Relaxed structures from a DFT study of a Ga dangling bond (backed by three N) near the interface of SiO2 on the polar faces of Al0.25Ga0.75N

They can include metastable forms and reference structures, such as a clean host or a free molecule. Learned potentials proposed many of the starting structures, and made any amorphous part.

A periodic cell (Al20Ga59H5N75O73Si33, charge -1), relaxed in r2SCAN:
265
Lattice="11.4786 0 0 -0.4415 11.4701 0 0.8757 -0.6175 24.9292" pbc="T T T"
N 2.291 8.835 0.434
N 8.489 7.172 0.484
N 4.617 11.058 0.575
N 9.397 4.151 0.672
N 6.236 4.889 0.735
N 3.289 5.712 0.71
N 0.153 6.441 0.695
N 5.417 7.927 0.676
N 1.028 3.389 0.835
N 10.749 9.561 0.832
N 7.779 10.32 0.83
N 1.873 0.411 0.851
N 10.368 1.127 0.917
N 7.22 1.899 0.855
N 4.128 2.691 0.939
Ga 10.288 7.709 1.231
Ga 4.088 9.294 1.212
Ga 6.786 0.08 1.346
Ga 3.738 0.844 1.306
Ga 11.148 4.694 1.334
Ga 8.026 5.401 1.252
Ga 1.914 7.027 1.263
Ga 7.214 8.511 1.305
Al 1.046 10.062 1.278
Ga 9.007 2.387 1.401
Ga 2.78 3.969 1.42
Al 5.014 6.169 1.371
Al 9.479 10.85 1.433
Al 0.587 1.652 1.451
Ga 5.905 3.164 1.493
N 8.031 5.446 3.233
N 1.969 7.011 3.243
N 10.27 7.719 3.203
N 7.155 8.482 3.249
N 4.102 9.223 3.209
N 1.097 9.98 3.188
N 6.771 0.085 3.29
N 3.722 0.851 3.272
N 0.622 1.643 3.309
N 8.971 2.403 3.339
N 2.804 3.995 3.348
N 11.166 4.687 3.273
N 5.003 6.216 3.267
N 9.44 10.793 3.301
N 5.906 3.204 3.401
Ga 1.945 0.326 3.874
Ga 10.321 1.122 3.93
Ga 4.117 2.652 3.944
Ga 1.028 3.434 3.946
Ga 9.389 4.207 3.925
Al 6.316 4.974 3.919
Al 3.259 5.745 3.906
Ga 0.16 6.478 3.873
Ga 8.511 7.22 3.893
Al 5.419 7.985 3.866
Al 2.378 8.758 3.878
Ga 10.777 9.5 3.863
Ga 7.657 10.272 3.918
Ga 4.569 11.018 3.915
Ga 7.207 1.871 3.966
N 1.933 0.337 5.81
N 6.323 4.974 5.806
N 3.23 5.754 5.8
N 0.183 6.449 5.838
N 8.52 7.244 5.84
N 5.41 8.024 5.772
N 2.402 8.736 5.798
N 10.77 9.51 5.804
N 10.316 1.112 5.857
N 7.189 1.834 5.894
N 4.111 2.648 5.874
N 0.993 3.444 5.868
N 9.44 4.213 5.865
N 7.618 10.307 5.868
N 4.596 11.004 5.873
Al 1.927 6.978 6.424
Al 6.76 0.086 6.487
Ga 3.695 0.838 6.477
Ga 0.615 1.624 6.475
Ga 8.978 2.397 6.463
Ga 5.896 3.187 6.489
Ga 2.779 3.959 6.468
Al 11.183 4.694 6.46
Ga 8.076 5.46 6.521
Ga 5.005 6.242 6.513
Ga 10.302 7.738 6.46
Ga 7.171 8.503 6.501
Al 4.138 9.252 6.455
Ga 1.054 10.028 6.454
Ga 9.427 10.781 6.451
N 11.185 4.668 8.335
N 1.927 6.953 8.313
N 6.753 0.105 8.378
N 3.665 0.878 8.417
N 0.65 1.575 8.405
N 8.977 2.384 8.376
N 5.872 3.228 8.428
N 2.814 3.914 8.389
N 10.273 7.766 8.4
N 4.174 9.229 8.363
N 1.063 10.086 8.412
N 9.432 10.769 8.382
N 8.037 5.441 8.466
N 5.059 6.24 8.494
N 7.13 8.478 8.46
Ga 0.123 6.46 8.946
Ga 2.377 8.745 8.92
Al 1.952 0.366 9.04
Ga 10.315 1.107 8.98
Ga 7.205 1.908 9.035
Al 4.12 2.67 8.954
Ga 9.424 4.165 9.031
Ga 7.65 10.281 9.008
Ga 4.551 11.044 9.042
Ga 1.046 3.39 9.077
Al 6.319 4.947 9.139
Ga 3.273 5.667 9.085
Ga 8.512 7.235 9.108
Ga 10.771 9.532 9.066
Al 5.415 8.001 9.159
N 4.132 2.689 10.762
N 10.3 1.109 10.882
N 9.426 4.107 10.941
N 0.155 6.489 10.866
N 2.347 8.69 10.854
N 7.682 10.287 10.924
N 1.973 0.378 10.979
N 7.27 1.907 10.978
N 0.963 3.293 10.99
N 3.213 5.739 11.04
N 8.535 7.239 11.047
N 4.518 11.017 11.026
N 6.319 4.931 11.093
N 5.347 8.08 11.141
N 10.811 9.567 11.06
Al 1.882 6.943 11.204
Ga 6.776 0.117 11.532
Ga 3.779 1.015 11.508
Ga 11.215 4.66 11.52
Ga 1.158 10.05 11.534
Ga 9.426 10.827 11.519
Al 0.557 1.545 11.57
Al 9.027 2.365 11.559
Ga 5.812 3.075 11.573
Ga 8.152 5.402 11.668
Ga 10.331 7.73 11.737
Ga 7.21 8.531 11.688
Al 3.939 9.327 11.662
Ga 4.956 6.199 11.798
Ga 2.745 3.815 12.038
O 5.154 1.969 13.051
O 2.714 9.707 13.122
O 11.711 0.916 13.177
H 10.535 7.868 13.25
O 6.941 -0.102 13.3
O 9.317 2.123 13.255
O 11.366 5.164 13.258
O 8.669 5.263 13.397
O 7.546 8.89 13.46
O 5.047 6.123 13.639
O 9.089 11.024 13.761
Si 10.301 1.065 13.959
Si 7.515 10.385 14.042
Si 10.069 5.246 14.188
Si 5.243 2.272 14.649
O 3.286 7.703 14.718
Si 3.023 9.284 14.7
O 6.397 3.436 14.803
O 4.397 10.071 14.949
Si 4.181 6.368 14.97
O 3.761 2.685 15.158
O 10.158 4.011 15.23
O 3.051 5.217 15.211
O 10.094 6.559 15.182
O 10.64 1.461 15.492
O 5.673 1.032 15.591
O 6.946 10.453 15.57
O 1.17 3.244 15.662
Si 2.714 3.741 15.781
O 1.881 9.575 15.819
O 7.768 5.584 15.937
Si 5.411 10.926 15.867
Si 11.086 2.958 15.995
Si 7.141 4.067 16.099
Si 8.959 6.672 16.304
O 5.081 6.566 16.352
O 8.635 8.268 16.542
O 10.912 9.675 16.661
O 8.159 2.995 16.761
O 5.957 4.254 17.2
Si 0.967 9.41 17.159
O 2.981 3.801 17.362
Si 9.467 9.4 17.365
O 4.946 10.572 17.37
O 10.657 3.062 17.572
Si 5.609 5.758 17.686
O 8.6 10.746 17.658
O 9.49 6.196 17.764
O 1.069 7.949 17.909
Si 9.107 2.966 18.084
O 1.438 10.546 18.242
O 6.934 6.279 18.523
Si 3.132 4.616 18.722
O 4.393 5.642 18.736
Si 5.393 -0.441 18.915
O 8.928 1.593 18.903
Si 8.45 5.782 18.937
O 9.879 8.915 18.863
Si 8.483 0.053 18.99
O 1.829 5.551 18.953
O 4.479 0.894 19.1
O 8.617 4.169 19.075
O 6.907 -0.018 19.216
Si 1.388 7.075 19.264
Si 1.691 -0.365 19.765
O 3.385 3.439 19.791
O 4.467 9.74 19.797
O 2.1 1.185 19.972
O 2.615 7.824 20.001
Si 3.585 1.863 20.064
Si 9.963 9.843 20.2
O 11.196 10.877 20.192
O 8.919 6.498 20.305
O 11.592 6.889 20.272
O 8.663 10.781 20.295
Si 3.281 9.114 20.713
O 2.157 10.274 20.812
Si 10.206 7.126 21.065
O 10.071 8.719 21.335
O 4.355 1.901 21.482
O 5.782 -0.264 22.078
O 3.648 8.657 22.235
Si 5.25 1.158 22.58
O 10.121 6.459 22.573
O 6.154 8.632 23.146
O 5.346 4.172 23.227
O 1.554 7.311 23.227
O 11.483 4.268 23.271
O 2.753 4.704 23.329
O 6.453 1.929 23.353
O 10.199 1.911 23.364
O 8.78 4.097 23.364
O 7.404 6.25 23.387
O 1.545 0.876 23.478
O 4.687 6.6 23.525
Si 2.697 8.38 23.542
Ga 6.014 10.369 23.521
O 8.202 -0.568 23.551
O 8.736 8.326 23.556
O 10.336 10.348 23.599
O 4.124 0.662 23.717
Ga 7.02 3.711 23.721
Ga 1.187 5.571 23.673
Si 8.96 6.741 23.675
O 2.004 9.864 23.652
Si 10.208 3.455 23.785
Si 4.204 5.07 23.84
Si 6.153 7.232 23.829
Ga 11.28 0.589 23.871
Si 2.715 -0.055 24.021
Si 8.864 9.855 23.989
H 1.932 2.761 24.739
H 11.569 9.035 24.741
H 8.059 1.252 24.759
H 5.093 2.117 24.856

A periodic cell (Al20Ga59H5N75O73Si33, charge +1), relaxed in r2SCAN:
265
Lattice="11.4786 0 0 -0.4415 11.4701 0 0.8757 -0.6175 24.9292" pbc="T T T"
N 8.5 7.172 0.489
N 2.304 8.834 0.453
N 4.628 11.063 0.59
N 9.411 4.153 0.696
N 3.299 5.714 0.737
N 0.166 6.443 0.719
N 5.426 7.929 0.695
N 6.245 4.891 0.757
N 10.763 9.563 0.849
N 7.792 10.321 0.845
N 1.889 0.415 0.871
N 10.381 1.129 0.936
N 7.232 1.902 0.874
N 1.042 3.393 0.861
N 4.14 2.695 0.963
Ga 10.298 7.711 1.232
Ga 4.1 9.3 1.214
Ga 6.8 0.081 1.346
Ga 3.753 0.847 1.312
Ga 11.161 4.697 1.347
Ga 8.037 5.405 1.253
Ga 1.926 7.031 1.274
Ga 7.227 8.512 1.304
Al 1.061 10.065 1.281
Ga 9.021 2.389 1.408
Ga 2.793 3.972 1.438
Al 5.025 6.172 1.383
Al 9.492 10.852 1.437
Al 0.601 1.654 1.461
Ga 5.917 3.168 1.506
N 8.047 5.453 3.25
N 10.285 7.725 3.219
N 4.117 9.23 3.227
N 1.113 9.988 3.206
N 6.787 0.09 3.305
N 3.737 0.859 3.296
N 0.638 1.648 3.331
N 11.182 4.691 3.299
N 5.016 6.221 3.29
N 1.983 7.017 3.271
N 7.172 8.486 3.26
N 9.456 10.797 3.315
N 8.986 2.407 3.358
N 5.92 3.207 3.425
N 2.819 4 3.378
Ga 1.961 0.33 3.877
Ga 10.335 1.125 3.929
Ga 9.402 4.213 3.925
Al 6.333 4.98 3.92
Al 3.273 5.753 3.914
Ga 0.173 6.487 3.874
Ga 8.527 7.227 3.892
Al 5.436 7.994 3.863
Al 2.394 8.767 3.882
Ga 10.794 9.504 3.863
Ga 7.674 10.275 3.913
Ga 4.587 11.023 3.915
Ga 7.223 1.873 3.966
Ga 4.133 2.656 3.952
Ga 1.042 3.438 3.954
N 1.953 0.345 5.832
N 6.343 4.98 5.823
N 3.246 5.762 5.832
N 5.431 8.036 5.783
N 2.419 8.748 5.818
N 10.792 9.519 5.819
N 10.335 1.116 5.872
N 7.208 1.843 5.91
N 4.128 2.657 5.908
N 1.01 3.45 5.9
N 9.457 4.22 5.881
N 0.199 6.459 5.86
N 8.54 7.254 5.855
N 7.64 10.315 5.879
N 4.615 11.014 5.892
Al 1.936 6.997 6.416
Ga 9.447 10.784 6.448
Al 6.783 0.092 6.483
Ga 3.715 0.839 6.475
Ga 0.63 1.621 6.469
Ga 8.998 2.402 6.454
Ga 5.921 3.193 6.48
Ga 2.795 3.965 6.46
Al 11.195 4.708 6.45
Ga 8.099 5.473 6.515
Ga 5.034 6.259 6.489
Ga 10.319 7.752 6.461
Ga 7.194 8.515 6.494
Al 4.157 9.262 6.451
Ga 1.071 10.037 6.458
N 11.197 4.68 8.348
N 1.941 6.98 8.329
N 6.782 0.113 8.387
N 3.693 0.889 8.442
N 0.668 1.579 8.43
N 9 2.39 8.381
N 5.891 3.235 8.447
N 2.826 3.93 8.44
N 10.299 7.781 8.419
N 4.197 9.237 8.374
N 1.087 10.106 8.435
N 9.461 10.771 8.393
N 8.055 5.455 8.477
N 5.085 6.259 8.503
N 7.155 8.489 8.469
Al 4.157 2.664 8.91
Ga 2.399 8.778 8.928
Ga 10.323 1.101 8.979
Ga 7.234 1.912 9.02
Ga 1.011 3.388 8.998
Ga 9.427 4.172 9.018
Ga 3.296 5.738 8.978
Ga 0.133 6.477 8.953
Ga 7.682 10.288 9.005
Ga 4.585 11.046 9.028
Al 1.982 0.374 9.062
Al 6.344 4.959 9.129
Ga 8.536 7.253 9.108
Ga 10.8 9.547 9.087
Al 5.448 8.022 9.152
N 4.128 2.721 10.781
N 10.329 1.125 10.887
N 9.461 4.106 10.931
N 0.175 6.491 10.884
N 2.387 8.691 10.868
N 7.719 10.297 10.928
N 2.023 0.402 11.018
N 7.281 1.921 10.977
N 1.013 3.311 11.031
N 3.227 5.744 11.042
N 4.559 11.028 11.022
N 6.34 4.936 11.097
N 8.557 7.256 11.056
N 10.855 9.589 11.095
Ga 2.773 3.925 11.235
Al 1.883 6.976 11.22
N 5.364 8.083 11.154
Ga 6.822 0.116 11.523
Ga 11.197 4.697 11.548
Ga 3.836 0.988 11.553
Al 0.569 1.514 11.59
Al 9.048 2.372 11.565
Ga 5.875 3.091 11.591
Ga 1.205 10.06 11.615
Ga 9.454 10.837 11.557
Ga 8.19 5.419 11.658
Ga 7.242 8.554 11.7
Al 3.967 9.345 11.665
Ga 5.032 6.232 11.813
Ga 10.347 7.758 11.76
O 5.05 1.963 13.002
O 2.652 9.803 13.103
O 11.726 0.937 13.204
O 6.953 -0.023 13.297
O 9.333 2.134 13.254
O 11.419 5.118 13.289
H 10.56 7.85 13.274
O 8.722 5.25 13.367
O 7.499 8.937 13.473
O 4.978 5.971 13.619
O 9.087 11.036 13.75
Si 10.302 1.075 13.979
Si 7.489 10.434 14.059
Si 10.097 5.228 14.204
O 3.272 7.697 14.496
Si 5.161 2.275 14.62
O 6.356 3.395 14.741
Si 2.995 9.278 14.661
Si 4.095 6.348 14.92
O 4.399 10.021 14.879
O 3.658 2.772 14.992
O 2.909 5.242 15.131
O 10.134 3.989 15.229
O 10.099 6.545 15.177
O 10.616 1.447 15.515
O 5.502 1.017 15.557
O 6.894 10.522 15.573
O 1.122 3.236 15.695
Si 2.647 3.772 15.775
O 1.899 9.507 15.819
O 7.733 5.589 15.851
Si 5.333 10.92 15.853
Si 11.037 2.946 16.035
Si 7.1 4.075 16.036
O 4.96 6.573 16.306
Si 8.93 6.663 16.274
O 8.628 8.264 16.497
O 10.926 9.635 16.629
O 8.103 3.005 16.717
O 5.892 4.281 17.099
Si 0.967 9.367 17.164
O 3.025 3.819 17.318
Si 9.475 9.382 17.335
O 4.827 10.548 17.33
O 10.581 3.058 17.593
Si 5.549 5.771 17.638
O 8.628 10.743 17.606
O 9.435 6.163 17.729
O 1.065 7.905 17.9
Si 9.016 2.961 18.073
O 1.437 10.511 18.233
O 6.886 6.295 18.445
Si 3.12 4.597 18.717
O 4.369 5.635 18.722
O 9.869 8.893 18.832
Si 8.457 0.016 18.938
O 8.819 1.579 18.861
O 1.801 5.506 18.936
Si 8.387 5.78 18.908
Si 4.906 10.975 18.893
O 6.886 -0.137 19.124
O 4.484 0.864 19.108
O 8.512 4.164 19.05
Si 1.359 7.03 19.264
Si 1.678 -0.4 19.761
O 3.374 3.399 19.753
O 4.426 9.69 19.775
O 2.1 1.146 19.972
O 2.583 7.768 20.016
Si 3.581 1.83 20.068
O 11.546 6.852 20.247
Si 9.942 9.824 20.171
O 8.646 10.768 20.249
O 11.178 10.855 20.165
O 8.867 6.494 20.27
Si 3.251 9.067 20.712
O 2.125 10.225 20.811
Si 10.162 7.106 21.039
O 10.034 8.701 21.309
O 4.348 1.899 21.486
O 5.785 -0.259 22.075
O 3.641 8.632 22.233
O 10.087 6.44 22.546
Si 5.254 1.163 22.583
O 6.147 8.636 23.169
O 5.349 4.168 23.252
O 11.486 4.278 23.293
O 1.546 7.316 23.257
O 6.46 1.929 23.361
O 10.204 1.911 23.393
O 8.787 4.103 23.397
O 2.756 4.699 23.357
O 7.398 6.248 23.402
O 1.558 0.879 23.504
Ga 6.026 10.378 23.516
O 8.213 -0.566 23.568
O 4.685 6.6 23.55
O 8.741 8.322 23.571
Si 2.704 8.374 23.551
O 10.35 10.343 23.618
O 4.14 0.667 23.734
Ga 7.025 3.709 23.73
Ga 1.195 5.572 23.688
Si 8.958 6.734 23.674
O 2.028 9.865 23.675
Si 10.217 3.457 23.804
Si 6.153 7.233 23.844
Ga 11.291 0.587 23.879
Si 4.208 5.068 23.86
Si 2.732 -0.051 24.036
Si 8.875 9.851 23.997
H 8.07 1.259 24.777
H 1.949 2.768 24.764
H 11.583 9.037 24.756
H 5.103 2.121 24.877

A periodic cell (Al20Ga59H5N75O73Si33, net moment 1 μB), relaxed in r2SCAN:
265
Lattice="11.4786 0 0 -0.4415 11.4701 0 0.8757 -0.6175 24.9292" pbc="T T T"
N 2.3 8.836 0.444
N 8.497 7.173 0.487
N 4.625 11.062 0.583
N 9.406 4.153 0.685
N 6.243 4.891 0.746
N 3.296 5.714 0.724
N 0.162 6.443 0.708
N 5.424 7.93 0.687
N 1.037 3.392 0.849
N 10.758 9.563 0.843
N 7.789 10.322 0.839
N 1.884 0.414 0.861
N 10.377 1.129 0.928
N 7.229 1.901 0.866
N 4.137 2.694 0.951
Ga 10.296 7.711 1.233
Ga 4.096 9.298 1.215
Ga 6.796 0.082 1.348
Ga 3.748 0.846 1.31
Ga 11.157 4.696 1.342
Ga 8.034 5.403 1.254
Ga 1.922 7.03 1.27
Ga 7.223 8.513 1.306
Al 1.056 10.065 1.282
Ga 9.017 2.389 1.407
Ga 2.789 3.971 1.429
Al 5.022 6.172 1.378
Al 9.489 10.852 1.438
Al 0.597 1.653 1.457
Ga 5.913 3.167 1.5
N 8.042 5.45 3.243
N 10.281 7.723 3.213
N 4.113 9.228 3.22
N 1.108 9.986 3.199
N 6.782 0.089 3.299
N 3.733 0.856 3.285
N 0.633 1.646 3.321
N 11.177 4.691 3.287
N 5.013 6.22 3.279
N 1.979 7.015 3.258
N 7.166 8.486 3.256
N 9.451 10.796 3.31
N 8.982 2.406 3.351
N 5.916 3.207 3.413
N 2.814 3.999 3.362
Ga 1.956 0.33 3.879
Ga 10.332 1.125 3.933
Ga 4.128 2.655 3.947
Ga 1.038 3.437 3.95
Ga 9.399 4.212 3.927
Al 6.327 4.978 3.921
Al 3.269 5.75 3.91
Ga 0.17 6.483 3.876
Ga 8.522 7.224 3.894
Al 5.431 7.99 3.866
Al 2.389 8.763 3.883
Ga 10.789 9.503 3.865
Ga 7.668 10.275 3.917
Ga 4.58 11.022 3.917
Ga 7.217 1.874 3.968
N 1.947 0.344 5.825
N 6.336 4.978 5.817
N 3.242 5.76 5.813
N 8.534 7.25 5.849
N 5.424 8.031 5.779
N 2.414 8.743 5.811
N 10.785 9.516 5.814
N 10.33 1.116 5.868
N 7.202 1.841 5.904
N 4.123 2.653 5.888
N 1.004 3.448 5.881
N 9.453 4.218 5.875
N 0.195 6.454 5.852
N 7.633 10.313 5.875
N 4.609 11.012 5.885
Al 1.937 6.987 6.424
Al 6.775 0.09 6.485
Ga 3.709 0.843 6.48
Ga 0.628 1.627 6.478
Ga 8.992 2.401 6.459
Ga 5.909 3.191 6.488
Ga 2.79 3.964 6.46
Al 11.194 4.701 6.46
Ga 8.091 5.468 6.519
Ga 5.02 6.251 6.504
Ga 10.315 7.747 6.462
Ga 7.186 8.51 6.498
Al 4.151 9.259 6.453
Ga 1.067 10.035 6.459
Ga 9.442 10.784 6.452
N 11.2 4.672 8.347
N 1.941 6.965 8.326
N 6.773 0.111 8.383
N 3.684 0.889 8.435
N 0.665 1.584 8.424
N 8.992 2.388 8.379
N 5.88 3.232 8.442
N 2.823 3.924 8.398
N 10.291 7.775 8.412
N 4.19 9.236 8.369
N 1.08 10.098 8.425
N 9.452 10.772 8.39
N 8.051 5.449 8.472
N 5.073 6.25 8.501
N 7.146 8.485 8.464
Al 4.131 2.679 8.941
Ga 2.393 8.762 8.924
Ga 10.325 1.107 8.98
Ga 7.222 1.912 9.025
Ga 9.432 4.169 9.024
Ga 3.286 5.689 9.04
Ga 0.133 6.468 8.951
Ga 7.671 10.286 9.006
Ga 4.572 11.048 9.032
Al 1.971 0.373 9.055
Ga 1.05 3.396 9.052
Al 6.335 4.955 9.132
Ga 8.529 7.246 9.108
Ga 10.792 9.541 9.08
Al 5.435 8.013 9.153
N 4.112 2.724 10.778
N 10.318 1.122 10.885
N 9.449 4.107 10.935
N 0.169 6.492 10.877
N 2.373 8.69 10.86
N 7.707 10.294 10.926
N 2.005 0.392 11.004
N 7.274 1.918 10.976
N 1.007 3.31 11.011
N 3.221 5.73 11.035
N 4.544 11.026 11.021
N 6.333 4.936 11.092
N 8.55 7.249 11.051
N 5.358 8.084 11.146
N 10.842 9.581 11.081
Al 1.89 6.957 11.203
Ga 6.805 0.118 11.525
Ga 3.816 1.006 11.524
Ga 11.212 4.678 11.533
Ga 9.447 10.834 11.538
Al 0.567 1.536 11.579
Al 9.038 2.371 11.562
Ga 5.84 3.086 11.574
Ga 1.192 10.056 11.587
Ga 2.778 3.885 11.708
Ga 8.174 5.412 11.66
Ga 10.344 7.745 11.749
Ga 7.231 8.544 11.693
Al 3.957 9.34 11.656
Ga 4.995 6.218 11.797
O 5.087 1.958 13.019
O 2.668 9.768 13.107
O 11.721 0.94 13.192
O 6.952 -0.055 13.297
O 9.321 2.13 13.255
O 11.394 5.135 13.275
H 10.547 7.859 13.264
O 8.694 5.255 13.379
O 7.522 8.918 13.466
O 5.018 6.05 13.625
O 9.091 11.033 13.754
Si 10.301 1.074 13.968
Si 7.504 10.414 14.049
Si 10.082 5.235 14.193
Si 5.191 2.268 14.628
O 3.267 7.698 14.584
Si 3.001 9.281 14.672
O 6.366 3.41 14.765
Si 4.131 6.357 14.934
O 4.398 10.037 14.9
O 3.696 2.723 15.064
O 2.973 5.225 15.149
O 10.139 4 15.229
O 10.092 6.55 15.176
O 10.625 1.455 15.505
O 5.574 1.019 15.569
O 6.916 10.489 15.569
O 1.139 3.243 15.678
Si 2.674 3.758 15.773
O 1.892 9.54 15.82
O 7.741 5.587 15.885
Si 5.364 10.917 15.853
Si 11.055 2.953 16.015
Si 7.111 4.071 16.058
O 5.004 6.571 16.324
Si 8.937 6.666 16.283
O 8.628 8.265 16.514
O 10.919 9.649 16.64
O 8.122 3.002 16.732
O 5.914 4.27 17.14
Si 0.966 9.386 17.161
O 3.004 3.82 17.332
Si 9.47 9.388 17.345
O 4.872 10.552 17.341
O 10.609 3.062 17.582
O 8.617 10.744 17.624
Si 5.57 5.766 17.655
O 9.454 6.176 17.74
O 1.067 7.924 17.903
Si 9.05 2.964 18.074
O 1.435 10.526 18.237
O 6.902 6.289 18.475
Si 3.124 4.607 18.718
O 4.378 5.639 18.729
O 9.872 8.902 18.843
O 8.863 1.586 18.875
O 1.811 5.525 18.946
Si 8.409 5.781 18.917
Si 4.922 10.995 18.895
Si 8.466 0.032 18.955
O 4.477 0.874 19.099
O 8.552 4.166 19.058
O 6.892 -0.087 19.156
Si 1.37 7.05 19.264
Si 1.682 -0.386 19.763
O 3.377 3.413 19.764
O 4.441 9.711 19.782
O 2.098 1.162 19.972
O 2.595 7.791 20.011
Si 3.582 1.842 20.063
Si 9.948 9.832 20.181
O 11.183 10.864 20.177
O 8.886 6.495 20.282
O 11.562 6.87 20.256
O 8.65 10.774 20.264
Si 3.263 9.087 20.712
O 2.137 10.245 20.811
Si 10.177 7.115 21.048
O 10.044 8.709 21.318
O 4.354 1.898 21.479
O 5.786 -0.262 22.076
O 3.645 8.643 22.233
Si 5.254 1.16 22.579
O 10.1 6.449 22.555
O 5.349 4.171 23.24
O 1.55 7.315 23.244
O 6.152 8.635 23.158
O 11.485 4.276 23.284
O 2.757 4.703 23.344
O 6.459 1.93 23.355
O 10.205 1.912 23.38
O 8.785 4.1 23.382
O 7.402 6.25 23.396
O 1.554 0.878 23.492
O 4.687 6.601 23.539
Si 2.702 8.378 23.547
Ga 6.023 10.375 23.519
O 8.21 -0.566 23.561
O 8.741 8.325 23.567
O 10.346 10.346 23.61
O 4.134 0.665 23.723
Ga 7.024 3.71 23.726
Ga 1.194 5.573 23.682
Si 8.96 6.738 23.675
O 2.019 9.866 23.663
Si 10.215 3.457 23.796
Si 6.155 7.234 23.838
Ga 11.288 0.589 23.877
Si 4.208 5.07 23.851
Si 2.726 -0.052 24.029
Si 8.873 9.854 23.995
H 8.068 1.256 24.769
H 1.941 2.766 24.752
H 11.579 9.037 24.751
H 5.1 2.119 24.866
